Relaxed crystal structures

Na2LiP (P63/mmc), relaxed in r2SCAN:
{"group": "P6_3/mmc", "cell": {"a": 4.548, "c": 8.922}, "sites": [["Li", "2b", 0, 0, 0.25], ["Na", "4f", "1/3", "2/3", 0.5861], ["P", "2c", "1/3", "2/3", 0.25]]}

Na2LiP (F-43m), relaxed in r2SCAN:
{"group": "F-43m", "cell": {"a": 6.6}, "sites": [["P", "4a", 0, 0, 0], ["Na", "4b", 0.5, 0.5, 0.5], ["Li", "4c", 0.25, 0.25, 0.25], ["Na", "4d", 0.75, 0.75, 0.75]]}

KNaLiP (P-3m1), relaxed in r2SCAN:
{"group": "P-3m1", "cell": {"a": 4.672, "c": 10.068}, "sites": [["Li", "2c", 0, 0, 0.2059], ["P", "2d", "1/3", "2/3", 0.2182], ["Na", "2d", "1/3", "2/3", 0.9231], ["K", "2d", "1/3", "2/3", 0.6049]]}

Li2CaC (Fm-3m), relaxed in r2SCAN:
{"group": "Fm-3m", "cell": {"a": 5.762}, "sites": [["C", "4a", 0, 0, 0], ["Ca", "4b", 0.5, 0.5, 0.5], ["Li", "8c", 0.25, 0.25, 0.25]]}

Li2CaC (Pmmn), relaxed in r2SCAN:
{"group": "Pmmn", "origin": 2, "cell": {"a": 4.023, "b": 4.997, "c": 5.574}, "sites": [["C", "2a", 0.25, 0.25, 0.2325], ["Ca", "2b", 0.25, 0.75, 0.4535], ["Li", "4e", 0.25, 0.5216, 0.92]]}

Li2MgSi (F-43m), relaxed in r2SCAN:
{"group": "F-43m", "cell": {"a": 6.361}, "sites": [["Si", "4a", 0, 0, 0], ["Li", "4b", 0.5, 0.5, 0.5], ["Mg", "4c", 0.25, 0.25, 0.25], ["Li", "4d", 0.75, 0.75, 0.75]]}

Li2CaPH (P4/mmm), relaxed in r2SCAN:
{"group": "P4/mmm", "cell": {"a": 4.081, "c": 4.543}, "sites": [["H", "1a", 0, 0, 0], ["Ca", "1b", 0, 0, 0.5], ["Li", "2f", 0, 0.5, 0], ["P", "1d", 0.5, 0.5, 0.5]]}

Li3IrH4 (Cmcm), relaxed in r2SCAN:
{"group": "Cmcm", "cell": {"a": 3.807, "b": 8.895, "c": 8.711}, "sites": [["Li", "4c", 0, 0.0146, 0.25], ["Li", "8f", 0, 0.3311, 0.0738], ["Ir", "4c", 0, 0.7063, 0.25], ["H", "8f", 0, 0.1636, 0.6116], ["H", "8f", 0, 0.4322, 0.6212]]}
